Relaxed structures from a DFT study of the I2 stacking fault on (0001) in a random wurtzite Ga0.5In0.5N alloy

They can include metastable forms and reference structures, such as a clean host or a free molecule. Learned potentials proposed many of the starting structures, and made any amorphous part.

The alloy (36 Ga, 36 In and 72 N atoms), relaxed in r2SCAN:
144
Lattice="10.089 -5.8249 0 0 11.6497 0 1.6815 -0.9708 16.3644" pbc="T T T"
Ga 6.771 -1.96 0.297
In 5.157 0.973 0.312
In 6.758 3.881 0.34
In 3.37 3.981 0.347
Ga 1.639 6.782 0.316
Ga 5.062 6.756 0.286
Ga 8.384 6.778 0.322
In 3.394 9.617 0.257
In 10.054 -1.858 0.357
In 1.667 0.953 0.368
Ga 8.406 0.989 0.379
Ga 10.064 3.823 0.384
N 6.876 -1.889 2.261
N 10.077 3.713 2.324
N 5.029 6.608 2.272
N 1.511 6.701 2.307
N 8.451 6.738 2.258
N 3.416 -1.966 2.38
N 8.348 0.986 2.404
N 10.096 -1.797 2.489
N 1.867 1.073 2.52
N 5.101 1.169 2.462
N 6.601 3.812 2.474
N 3.338 3.944 2.514
In 5.121 -0.898 3.024
Ga 8.421 -0.938 3.015
Ga 10.027 1.89 3.005
Ga 1.659 4.878 3.045
In 3.294 7.671 3.019
In 6.725 7.734 3
In 10.091 -3.849 3.106
Ga 6.751 1.981 3.108
Ga 3.463 2.051 3.093
Ga 5.03 4.807 3.074
In 8.4 4.788 3.118
In 1.67 10.649 3.099
N 8.39 -1.151 4.978
N 10.024 2.074 5.01
N 1.659 4.858 4.98
N 5.055 -0.933 5.147
N 3.555 2.063 5.053
N 6.813 2.089 5.081
N 5.174 4.844 5.051
N 6.811 7.622 5.175
N 3.19 7.859 5.173
N 9.949 -4.028 5.267
N 8.432 4.834 5.286
N 1.536 10.631 5.25
In 10.039 0.04 5.741
In 1.673 2.867 5.745
Ga 5.167 2.976 5.722
Ga 8.365 -2.968 5.776
In 3.316 0.062 5.831
In 6.804 0.052 5.803
Ga 8.429 2.949 5.814
Ga 6.77 5.742 5.779
In 3.372 5.813 5.787
Ga 1.551 8.743 5.799
In 5.062 8.717 5.811
Ga 10.051 5.756 5.901
N 8.282 -2.821 7.744
N 5.195 2.979 7.691
N 6.707 5.643 7.734
N 8.413 2.883 7.827
N 1.503 8.661 7.78
N 5.15 -2.791 7.95
N 6.899 -0.005 7.943
N 10.049 0.144 7.9
N 1.646 2.781 7.875
N 10.194 5.701 7.882
N 3.176 5.894 7.932
N 3.276 0.111 7.991
In 8.395 6.779 8.404
Ga 6.762 -1.862 8.533
In 3.395 3.829 8.523
Ga 6.784 3.823 8.457
Ga 10.036 3.809 8.504
Ga 1.574 6.845 8.527
In 5.058 6.784 8.503
In 3.253 9.682 8.517
In 10.063 -1.898 8.55
Ga 1.627 0.969 8.557
In 5.135 1.02 8.582
Ga 8.44 1.022 8.568
N 8.361 -4.825 10.513
N 6.739 -1.767 10.497
N 1.632 1.145 10.519
N 6.745 3.72 10.462
N 10.005 3.727 10.503
N 1.541 6.855 10.506
N 8.422 0.964 10.553
N 5.046 6.772 10.606
N 10.243 -1.82 10.704
N 3.441 3.731 10.659
N 3.18 9.629 10.654
N 5.217 1.041 10.75
In 3.351 0.052 11.197
Ga 10.065 0.079 11.205
Ga 8.358 2.825 11.193
In 3.285 5.808 11.249
In 10.063 5.785 11.203
Ga 1.561 8.689 11.194
In 5.061 -2.88 11.293
In 8.427 -2.861 11.282
Ga 6.826 0.026 11.252
Ga 5.116 2.925 11.281
Ga 1.744 2.965 11.262
In 6.736 5.724 11.303
N 9.988 0.107 13.15
N 1.611 8.724 13.13
N 6.881 -0.142 13.247
N 8.22 2.826 13.2
N 1.828 3.058 13.229
N 3.363 0.015 13.324
N 5.086 3.093 13.252
N 9.909 5.907 13.345
N 8.325 -3.023 13.416
N 3.491 5.824 13.391
N 6.75 5.803 13.457
N 5.194 8.622 13.469
In 10.068 -1.879 13.943
In 5.149 1.016 13.872
Ga 8.41 0.954 13.884
Ga 3.441 3.954 13.935
Ga 6.79 -1.999 14.006
In 1.629 1.042 13.979
Ga 6.722 3.908 13.954
In 9.988 3.859 13.961
Ga 5.108 6.71 14.045
In 1.667 6.781 14.011
In 3.347 9.646 13.953
Ga 8.336 6.788 14.071
N 8.591 0.944 15.859
N 3.336 4.016 15.9
N 6.784 3.986 15.902
N 6.861 -2.024 15.964
N 5.08 0.995 16.005
N 5.04 6.591 16.027
N 11.632 -4.866 16.111
N 9.969 -1.825 16.092
N 10.222 3.931 16.107
N 8.4 6.785 16.075
N 3.234 9.587 16.097
N 11.749 0.951 16.168

The alloy (36 Ga, 36 In and 72 N atoms), relaxed in r2SCAN:
144
Lattice="10.089 -5.8249 0 0 11.6497 0 -1.6815 -0.9708 16.3611" pbc="T T T"
Ga 6.77 -1.961 0.296
In 1.677 0.964 0.315
In 5.145 0.964 0.34
In 6.74 3.881 0.342
Ga 5.067 6.743 0.282
Ga 1.644 6.785 0.337
In 3.398 9.601 0.26
Ga 8.384 -4.852 0.35
Ga 8.391 1.003 0.363
In -0.032 3.995 0.364
In 3.371 3.983 0.361
Ga -0.029 9.651 0.381
N 8.466 -4.871 2.305
N 6.885 -1.896 2.255
N 5.052 6.567 2.254
N 1.52 6.713 2.343
N -0.023 9.55 2.321
N 3.421 -2.02 2.385
N 8.314 1.023 2.37
N 1.884 1.084 2.448
N 5.063 1.124 2.504
N 6.563 3.801 2.475
N 3.332 3.94 2.527
N 0.016 4.098 2.499
In 6.694 -3.917 3.02
In 1.684 -0.978 3.015
Ga 8.404 -0.88 2.98
In 3.347 7.619 3.044
Ga -0.089 7.721 2.986
In 5.12 -0.959 3.052
In 0.071 2.037 3.061
Ga 3.433 2.05 3.117
Ga 6.702 1.977 3.113
Ga 5.014 4.794 3.119
In 8.367 4.79 3.08
Ga 1.684 4.89 3.099
N 8.347 -0.96 4.925
N -0.17 7.865 4.978
N 1.666 -0.938 5.143
N 3.44 2.102 5.096
N 6.68 2.085 5.081
N 1.804 4.847 5.07
N 5.063 4.837 5.128
N 6.582 -4.033 5.205
N 5.057 -1.169 5.175
N 0.167 2.067 5.202
N 8.279 4.815 5.232
N 3.453 7.601 5.21
In -0.015 5.838 5.709
Ga 5.005 -3.002 5.825
In 8.352 -2.931 5.752
In 3.413 0.057 5.812
In 6.699 0.06 5.81
Ga 8.317 2.925 5.772
Ga 1.801 2.988 5.761
Ga 5.063 2.973 5.791
Ga 3.422 5.72 5.765
Ga 6.677 5.747 5.836
In 1.682 8.697 5.768
In -0.053 0.052 5.886
N 1.842 2.983 7.722
N 3.37 5.621 7.72
N 4.925 -2.854 7.786
N 8.266 2.833 7.759
N 5.061 2.893 7.811
N 6.834 5.692 7.834
N 8.352 -3.037 7.883
N -0.185 5.903 7.871
N 1.787 8.844 7.915
N 3.53 -0.006 7.955
N -0.087 0.103 8.037
N 6.699 0.148 7.951
In 5.044 6.75 8.419
Ga 3.396 -1.874 8.525
Ga 8.321 1.025 8.532
In 0.024 3.84 8.501
Ga 3.434 3.818 8.467
Ga 6.694 3.805 8.478
In 1.708 6.766 8.467
In -0.089 9.671 8.535
Ga 8.345 -4.856 8.553
In 6.688 -1.898 8.577
In 1.772 1.023 8.601
Ga 5.076 1.027 8.569
N 8.35 -4.681 10.518
N 3.372 -1.773 10.491
N 8.279 1.031 10.51
N 3.388 3.718 10.467
N 6.653 3.724 10.486
N 5.004 6.812 10.525
N 5.058 0.966 10.555
N 0.074 3.732 10.643
N 1.686 6.764 10.576
N 6.876 -1.819 10.725
N -0.176 9.624 10.67
N 1.852 1.039 10.766
Ga 3.464 0.021 11.249
In -0.017 0.052 11.201
Ga 6.705 0.083 11.206
Ga 5.002 2.826 11.192
Ga 8.289 2.863 11.199
In -0.069 5.805 11.247
In 6.705 5.773 11.212
In 5.059 -2.868 11.282
Ga 8.47 -2.859 11.261
Ga 1.751 2.927 11.274
In 3.371 5.721 11.303
In 1.704 8.755 11.292
N 8.332 2.903 13.137
N 8.559 -2.764 13.23
N 3.521 -0.147 13.241
N 6.626 0.114 13.153
N 4.862 2.829 13.2
N 1.721 3.098 13.243
N -0.003 0.018 13.334
N 4.962 -3.025 13.418
N 0.132 5.826 13.387
N 6.549 5.905 13.352
N 3.389 5.803 13.455
N 1.834 8.616 13.467
In 6.705 -1.877 13.935
In 1.795 1.021 13.858
Ga 5.042 0.954 13.883
Ga 3.358 3.906 13.946
Ga 0.082 3.957 13.937
In -0.011 9.642 13.945
In 8.35 -4.775 13.984
Ga 3.427 -1.999 14.007
In 8.398 0.955 14.012
In 6.624 3.862 13.979
Ga 1.747 6.706 14.048
Ga 4.974 6.786 14.072
N 5.207 0.945 15.857
N -0.02 4.024 15.903
N 3.415 3.982 15.888
N 3.494 -2.024 15.966
N 1.734 1.007 15.988
N 1.68 6.581 16.027
N 8.263 -4.846 16.12
N 6.602 -1.818 16.085
N 6.849 3.943 16.131
N 5.038 6.784 16.076
N -0.125 9.581 16.094
N 8.388 0.952 16.17

The alloy (36 Ga, 36 In and 72 N atoms), relaxed in r2SCAN:
144
Lattice="10.089 -5.8249 0 0 11.6497 0 0 1.9416 16.3646" pbc="T T T"
Ga 6.77 -1.964 0.305
In 5.14 0.949 0.316
In 1.653 0.96 0.316
In 3.373 3.981 0.344
Ga 1.657 6.782 0.303
Ga 5.078 6.756 0.276
Ga 8.371 6.799 0.327
In 3.39 9.613 0.283
In 10.056 -1.836 0.415
Ga 8.399 0.975 0.36
Ga 10.055 3.822 0.375
In 6.744 3.866 0.359
N 5.072 6.603 2.248
N 6.875 -1.894 2.27
N 10.056 3.71 2.317
N 1.555 6.704 2.284
N 8.438 6.777 2.261
N 8.343 0.962 2.364
N 1.828 1.088 2.446
N 3.396 9.676 2.419
N 5.052 1.104 2.465
N 6.575 3.76 2.515
N 3.352 3.938 2.512
N 0.02 4.082 2.574
Ga 10.037 1.856 2.931
In 3.347 7.645 3.025
In 5.121 -0.951 3.092
Ga 8.388 -0.927 3.061
Ga 6.725 1.89 3.079
In 0.006 2 3.104
Ga 3.414 2.03 3.055
Ga 5.029 4.826 3.089
In 8.368 4.811 3.068
Ga 1.719 4.91 3.084
In 6.721 7.75 3.059
In 1.636 10.688 3.059
N 10.067 1.925 4.888
N 6.753 1.743 5.027
N 3.385 1.989 5
N 1.866 4.984 5.038
N 8.261 -1.104 5.067
N 5.115 5.016 5.068
N 5.143 -1.118 5.243
N 8.344 5.006 5.212
N 3.486 7.733 5.18
N 6.733 7.752 5.247
N 1.496 10.799 5.212
N 9.951 -3.916 5.252
In 10.053 -0.06 5.681
Ga 8.361 -2.959 5.834
Ga 6.717 -0.073 5.779
In 3.389 0.014 5.786
In 8.394 2.93 5.779
In 1.667 2.97 5.801
In 5.125 2.956 5.754
Ga 3.475 5.867 5.765
Ga 6.718 5.882 5.849
In 1.657 8.734 5.772
Ga 5.089 8.651 5.819
Ga 9.969 5.868 5.872
N 6.633 0.077 7.744
N 3.512 5.87 7.724
N 8.51 -3.021 7.833
N 10.047 -0.138 7.823
N 9.923 5.769 7.836
N 5.032 8.549 7.769
N 3.479 0.135 7.928
N 5.223 2.901 7.907
N 8.381 3.051 7.929
N 6.717 5.808 7.853
N 1.481 8.806 7.923
N 1.609 3.02 7.963
In 6.72 -1.965 8.417
Ga 10.041 -1.946 8.521
In 1.592 0.956 8.535
Ga 5.101 1.047 8.513
Ga 9.985 3.942 8.55
In 1.703 6.737 8.505
Ga 5.091 6.734 8.487
Ga 8.35 6.738 8.507
In 3.369 9.703 8.482
In 8.397 1.007 8.559
In 3.464 3.912 8.591
Ga 6.759 3.934 8.561
N 6.685 -1.911 10.523
N 10.043 -1.764 10.491
N 5.065 1.148 10.48
N 9.952 3.948 10.524
N 5.059 6.634 10.482
N 8.322 6.652 10.506
N 6.739 3.878 10.55
N 1.757 6.644 10.646
N 3.363 9.691 10.589
N 1.505 0.901 10.67
N 8.568 1.094 10.708
N 3.536 3.948 10.757
In 8.39 -2.945 11.21
In 1.664 2.973 11.209
Ga 8.384 2.993 11.209
Ga 6.677 5.74 11.197
Ga 9.967 5.786 11.199
In 1.61 8.72 11.248
In 3.39 0.035 11.287
In 6.748 0.057 11.28
Ga 5.149 2.936 11.253
Ga 3.43 5.837 11.28
Ga 0.066 5.878 11.256
In 5.052 8.643 11.3
N 10.012 5.816 13.136
N 5.2 2.765 13.246
N 8.303 3.016 13.155
N 6.541 5.735 13.204
N 0.15 5.971 13.22
N 1.674 2.932 13.338
N 3.402 6.006 13.251
N 8.232 -2.829 13.35
N 6.645 -0.108 13.412
N 1.814 8.735 13.392
N 3.515 -0.117 13.459
N 5.071 8.715 13.454
In 1.67 0.903 13.945
In 8.391 1.027 13.944
In 3.472 3.93 13.866
Ga 6.725 3.863 13.888
Ga 1.758 6.863 13.937
In 10.03 -1.856 13.99
Ga 5.108 0.907 14.007
In 10.076 3.868 14.006
Ga 5.042 6.819 13.951
In 8.302 6.775 13.974
Ga 3.431 9.626 14.044
Ga 6.655 -1.946 14.065
N 6.895 3.846 15.865
N 1.65 6.922 15.903
N 5.107 6.896 15.899
N 5.174 0.872 15.966
N 3.402 3.91 15.995
N 3.37 9.507 16.023
N 6.718 -1.946 16.063
N 9.935 -1.923 16.12
N 8.291 1.072 16.091
N 8.523 6.849 16.127
N 1.551 12.49 16.092
N 10.068 3.858 16.165

The alloy (36 Ga, 36 In and 72 N atoms), relaxed in r2SCAN:
144
Lattice="10.089 -5.8249 0 0 11.6497 0 -1.6815 0.9708 16.3621" pbc="T T T"
Ga 6.773 -1.961 0.294
In 1.662 0.955 0.349
In 5.145 0.971 0.333
In 6.751 3.889 0.329
In 3.375 3.984 0.345
Ga 5.08 6.748 0.277
Ga 1.651 6.778 0.325
Ga 8.367 6.785 0.319
In 3.403 9.612 0.276
Ga 8.398 0.996 0.378
In -0.036 3.985 0.389
Ga -0.039 9.65 0.376
N 5.075 6.58 2.246
N 6.885 -1.89 2.252
N 1.542 6.692 2.326
N 8.414 6.745 2.252
N -0.05 9.541 2.311
N 8.331 1.014 2.396
N 3.435 9.664 2.414
N 1.835 1.063 2.495
N 5.054 1.157 2.494
N 6.571 3.82 2.458
N 3.336 3.939 2.507
N 0 4.061 2.539
Ga 8.393 -0.893 3.016
In 3.37 7.627 3.009
Ga -0.042 7.712 2.976
In 6.712 7.75 3.043
In 1.652 10.631 3.04
In 5.149 -0.912 3.054
In -0.024 1.975 3.065
Ga 6.705 2.005 3.095
Ga 3.399 2.054 3.099
Ga 5.018 4.805 3.1
In 8.361 4.8 3.115
Ga 1.687 4.862 3.09
N 8.273 -1.003 4.976
N 6.724 2.154 5.044
N 1.792 4.769 5.047
N 0.027 7.882 4.951
N 3.345 2.1 5.057
N 5.077 4.868 5.097
N 5.206 -0.994 5.188
N -0.212 1.807 5.197
N 3.558 7.663 5.151
N 6.7 7.733 5.224
N 1.527 10.574 5.175
N 8.342 4.877 5.28
In 8.395 1.022 5.715
In -0.046 3.858 5.739
Ga 3.435 3.934 5.749
Ga 6.77 -1.993 5.765
In 3.392 -1.948 5.771
In 1.657 0.969 5.792
In 5.055 1.056 5.813
Ga 6.693 3.943 5.814
Ga 5.103 6.712 5.811
In 1.717 6.785 5.756
Ga -0.104 9.69 5.767
Ga 8.29 6.768 5.879
N 6.864 -1.962 7.719
N 3.512 3.935 7.746
N -0.167 9.605 7.723
N 6.686 3.876 7.82
N 5.06 6.626 7.792
N 3.392 -1.75 7.907
N 1.756 0.91 7.936
N 8.426 1.115 7.861
N -0.085 3.773 7.885
N 1.851 6.697 7.896
N 8.209 6.84 7.867
N 4.949 1.091 7.965
In 5.084 8.691 8.411
Ga 8.371 -2.921 8.487
Ga 5.059 2.965 8.523
Ga 8.317 2.951 8.475
Ga 3.45 5.752 8.492
Ga 6.668 5.751 8.504
In 1.667 8.764 8.478
In -0.093 11.619 8.481
In 6.73 0.02 8.551
Ga 3.38 0.079 8.574
In 1.783 2.945 8.566
In 0.019 5.801 8.564
N 5.027 -2.901 10.522
N 8.378 -2.741 10.467
N 3.368 0.172 10.531
N 5.054 2.907 10.526
N 8.269 2.967 10.466
N 3.394 5.66 10.489
N 6.646 5.667 10.501
N 1.66 8.735 10.591
N -0.175 11.575 10.627
N 6.887 0.107 10.708
N 1.859 2.984 10.743
N 0.071 5.69 10.693
In -0.005 1.994 11.197
Ga 6.701 2.016 11.185
Ga 5.002 4.761 11.199
Ga 8.293 4.802 11.171
In 6.731 7.722 11.207
In 1.69 -0.932 11.318
In 5.065 -0.927 11.277
Ga 8.475 -0.927 11.268
Ga 3.466 1.97 11.26
Ga 1.754 4.868 11.281
In 3.364 7.68 11.28
In -0.084 7.763 11.27
N 6.624 2.051 13.137
N 8.346 4.836 13.113
N 8.553 -0.832 13.234
N 4.863 4.763 13.202
N 3.519 1.803 13.252
N -0.004 1.955 13.326
N 1.721 5.032 13.253
N 6.557 7.851 13.345
N 4.962 -1.078 13.414
N 3.385 7.749 13.44
N 0.128 7.768 13.406
N 1.83 10.564 13.485
In 6.706 0.064 13.939
Ga 5.046 2.894 13.887
In 1.787 2.958 13.872
In 6.631 5.8 13.947
Ga 0.077 5.892 13.938
Ga 3.36 5.852 13.938
In 8.355 -2.837 13.997
Ga 3.429 -0.055 14.01
In 8.39 2.897 14.014
In -0.017 11.584 13.96
Ga 1.749 8.652 14.054
Ga 4.973 8.731 14.055
N 5.217 2.885 15.864
N 3.419 5.928 15.881
N -0.029 5.956 15.906
N 3.498 -0.079 15.97
N 1.716 2.938 16.003
N 1.687 8.531 16.036
N 8.261 -2.908 16.129
N 6.609 0.121 16.091
N 6.855 5.879 16.093
N 5.036 8.732 16.054
N -0.126 11.52 16.107
N 8.389 2.889 16.172

The alloy (36 Ga, 36 In and 72 N atoms), relaxed in r2SCAN:
144
Lattice="10.089 -5.8249 0 0 11.6497 0 0 -1.9416 16.3686" pbc="T T T"
Ga 8.368 -4.863 0.32
Ga 6.773 -1.96 0.292
In 1.665 0.948 0.336
In 5.145 0.964 0.325
In 6.748 3.888 0.328
In 3.377 3.982 0.343
Ga 1.644 6.781 0.324
Ga 5.084 6.75 0.277
In 3.399 9.613 0.271
In 10.051 -1.83 0.391
Ga 8.399 0.994 0.371
Ga 10.053 3.823 0.369
N 6.884 -1.882 2.249
N 5.086 6.588 2.25
N 8.422 -4.9 2.253
N 10.047 3.715 2.305
N 1.527 6.696 2.327
N 3.427 -1.988 2.401
N 8.332 1.01 2.387
N 10.086 -1.745 2.54
N 1.844 1.048 2.484
N 5.062 1.146 2.482
N 6.572 3.818 2.458
N 3.346 3.935 2.508
In 6.728 -3.885 3.046
In 10.085 -3.833 3.033
Ga 8.383 -0.889 3.032
Ga 10.026 1.896 2.989
In 3.36 7.624 2.986
In 1.654 -1.03 3.06
In 5.136 -0.923 3.051
Ga 3.41 2.039 3.087
Ga 6.715 1.994 3.079
Ga 5.026 4.814 3.105
In 8.368 4.795 3.098
Ga 1.695 4.866 3.083
N 8.247 -1.001 5.004
N 3.365 2.067 5.047
N 6.74 2.135 5.015
N 10.058 2.083 4.978
N 1.82 4.774 5.032
N 5.097 4.895 5.119
N 3.513 7.635 5.116
N 9.923 -3.959 5.155
N 6.745 -3.885 5.232
N 1.534 -1.1 5.203
N 5.164 -1.021 5.179
N 8.35 4.881 5.257
In 10.061 -1.915 5.734
Ga 3.457 3.905 5.716
In 1.653 6.79 5.732
Ga 8.371 -4.874 5.818
In 3.386 -2.01 5.811
Ga 6.727 -1.969 5.819
In 1.654 0.957 5.774
In 5.088 1.029 5.794
In 8.374 1.006 5.784
Ga 6.708 3.915 5.779
Ga 9.971 3.897 5.823
Ga 5.113 6.793 5.774
N 3.546 3.783 7.699
N 5.071 6.964 7.729
N 8.513 -4.871 7.762
N 6.65 -1.841 7.81
N 6.715 3.722 7.769
N 9.879 3.922 7.83
N 1.606 0.85 7.915
N 5.192 1.011 7.938
N 0.022 4.051 7.883
N 1.505 6.722 7.866
N 3.429 -2.022 7.951
N 8.377 0.961 7.954
In 3.378 5.827 8.416
In 6.733 5.784 8.404
Ga 10.039 -5.828 8.482
Ga 5.083 -2.86 8.488
In 8.41 -2.876 8.541
In 1.734 2.909 8.509
Ga 5.111 2.865 8.499
Ga 8.329 2.858 8.514
In 1.568 8.741 8.533
In 3.443 -0.001 8.632
Ga 6.747 0.006 8.556
Ga 10.006 0.037 8.563
N 10.052 -5.653 10.466
N 5.067 -2.754 10.465
N 6.738 -0.035 10.549
N 9.954 0.053 10.534
N 5.06 2.77 10.495
N 8.316 2.771 10.514
N 3.361 5.815 10.538
N 6.691 5.844 10.512
N 8.568 -2.799 10.701
N 1.766 2.786 10.654
N 1.498 8.679 10.673
N 3.533 0.059 10.797
In 1.657 -0.907 11.237
Ga 8.386 -0.903 11.217
Ga 6.672 1.844 11.192
Ga 9.963 1.898 11.197
Ga 0.076 1.997 11.245
In 8.398 4.825 11.211
In 6.752 -3.835 11.271
Ga 5.147 -0.966 11.261
Ga 3.432 1.958 11.285
In 5.045 4.777 11.298
In 1.623 4.852 11.264
In 3.381 7.8 11.282
N 10.017 1.926 13.133
N 8.306 -0.869 13.16
N 6.538 1.845 13.2
N 0.152 2.083 13.219
N 5.201 -1.125 13.251
N 3.4 2.121 13.257
N 6.645 -3.994 13.408
N 1.671 -0.954 13.359
N 1.818 4.855 13.402
N 8.236 4.942 13.35
N 5.068 4.836 13.452
N 3.516 7.645 13.459
In 8.391 -2.858 13.941
In 3.474 0.044 13.871
Ga 6.725 -0.025 13.891
Ga 5.039 2.937 13.942
Ga 1.76 2.981 13.941
In 10.031 -5.741 14.007
Ga 5.109 -2.977 14.007
In 10.076 -0.018 14.013
In 8.304 2.889 13.955
In 1.669 8.664 13.952
Ga 3.432 5.74 14.059
Ga 6.655 5.82 14.062
N 6.896 -0.028 15.868
N 1.653 3.045 15.91
N 5.1 3.017 15.885
N 5.177 -2.999 15.966
N 3.401 0.025 16.004
N 3.367 5.617 16.042
N 9.943 -5.815 16.141
N 8.288 -2.793 16.09
N 8.534 2.968 16.102
N 6.719 5.821 16.06
N 1.555 8.603 16.097
N 10.069 -0.024 16.171

The alloy (36 Ga, 36 In and 72 N atoms), relaxed in r2SCAN:
144
Lattice="10.089 -5.8249 0 0 11.6497 0 1.6815 0.9708 16.3648" pbc="T T T"
Ga 6.773 -1.962 0.292
In 1.661 0.952 0.332
In 5.143 0.968 0.337
In 6.749 3.889 0.329
In 3.375 3.983 0.35
Ga 5.085 6.747 0.28
Ga 1.648 6.783 0.325
Ga 8.367 6.787 0.319
In 3.396 9.609 0.273
In 10.053 -1.834 0.386
Ga 8.399 0.998 0.372
Ga 10.056 3.824 0.367
N 8.42 6.745 2.25
N 6.886 -1.889 2.252
N 10.057 3.716 2.302
N 5.092 6.576 2.254
N 1.538 6.704 2.324
N 8.334 1.02 2.39
N 3.417 9.653 2.408
N 10.09 -1.752 2.536
N 1.834 1.059 2.476
N 5.054 1.149 2.497
N 6.575 3.818 2.46
N 3.338 3.934 2.513
In 10.074 -3.842 3.047
In 5.132 -0.929 3.037
Ga 8.39 -0.883 3.015
Ga 10.041 1.899 2.988
In 3.376 7.616 3.003
Ga 3.392 2.04 3.096
Ga 6.71 2 3.09
Ga 5.022 4.797 3.112
In 8.379 4.79 3.094
Ga 1.69 4.88 3.076
In 6.73 7.754 3.057
In 1.652 10.64 3.059
N 8.265 -0.981 4.979
N 6.723 2.145 5.034
N 10.093 2.083 4.977
N 1.802 4.816 5.022
N 3.328 2.066 5.056
N 5.083 4.844 5.122
N 3.577 7.62 5.139
N 9.88 -3.977 5.172
N 5.154 -1.033 5.163
N 8.387 4.855 5.248
N 6.751 7.745 5.249
N 1.537 10.602 5.2
In 10.068 -1.922 5.702
Ga 3.395 3.904 5.723
Ga 6.747 -1.952 5.764
In 1.615 0.996 5.842
In 5.062 1.018 5.771
In 8.38 1.03 5.757
Ga 6.736 3.938 5.79
Ga 10.019 3.887 5.833
Ga 5.154 6.711 5.795
In 1.7 6.826 5.762
In 3.361 9.638 5.783
Ga 8.35 6.723 5.856
N 6.769 -1.762 7.72
N 3.271 3.78 7.702
N 10.199 -1.925 7.843
N 6.848 3.916 7.774
N 10.05 3.864 7.84
N 8.406 6.629 7.829
N 5.231 6.668 7.757
N 5.1 0.91 7.915
N 8.302 1.083 7.92
N 1.687 6.957 7.899
N 3.212 9.62 7.915
N 1.49 1.041 8.01
In 8.419 -2.953 8.418
In 5.088 8.72 8.433
Ga 6.733 0.056 8.507
In 5.098 2.947 8.543
Ga 1.66 2.951 8.497
Ga 8.405 2.953 8.518
Ga 6.796 5.74 8.489
In 3.398 5.795 8.482
Ga 10.018 5.75 8.531
Ga 1.585 8.781 8.54
In 3.282 -0.015 8.575
In 10.076 0.064 8.601
N 8.377 -2.898 10.526
N 6.727 0.149 10.478
N 8.407 2.895 10.523
N 1.677 3.11 10.475
N 6.745 5.654 10.483
N 9.998 5.664 10.526
N 1.532 8.792 10.518
N 3.441 5.689 10.632
N 5.057 8.713 10.553
N 3.194 -0.071 10.71
N 10.242 0.121 10.747
N 5.207 2.978 10.722
In 10.102 -3.913 11.188
In 3.356 2.002 11.231
Ga 6.815 1.954 11.231
Ga 10.053 2.023 11.217
Ga 8.353 4.753 11.201
In 3.298 7.76 11.242
Ga 1.559 10.629 11.205
In 5.067 -0.959 11.311
In 8.421 -0.926 11.281
Ga 1.76 4.919 11.264
Ga 5.108 4.863 11.266
In 6.737 7.663 11.296
N 1.611 10.662 13.139
N 6.876 1.794 13.232
N 9.98 2.055 13.159
N 8.218 4.76 13.204
N 1.835 5.003 13.23
N 5.08 5.032 13.241
N 9.922 -3.794 13.332
N 8.324 -1.078 13.416
N 3.361 1.963 13.354
N 6.752 7.743 13.449
N 3.5 7.767 13.387
N 5.199 -1.095 13.479
In 3.351 -0.069 13.949
In 10.069 0.063 13.938
Ga 8.399 2.891 13.891
In 5.158 2.962 13.875
Ga 6.718 5.847 13.941
Ga 3.444 5.897 13.938
Ga 6.789 -0.058 14.012
In 1.625 2.997 13.998
In 9.985 5.806 13.95
In 1.67 8.717 14.01
Ga 8.339 -2.919 14.056
Ga 5.115 8.647 14.057
N 8.573 2.883 15.867
N 6.779 5.926 15.884
N 3.337 5.959 15.907
N 6.857 -0.082 15.972
N 5.083 2.94 16.005
N 5.051 8.527 16.038
N 8.4 -2.918 16.055
N 11.621 -2.903 16.13
N 9.97 0.122 16.09
N 10.216 5.88 16.097
N 3.238 11.519 16.094
N 1.664 8.713 16.168
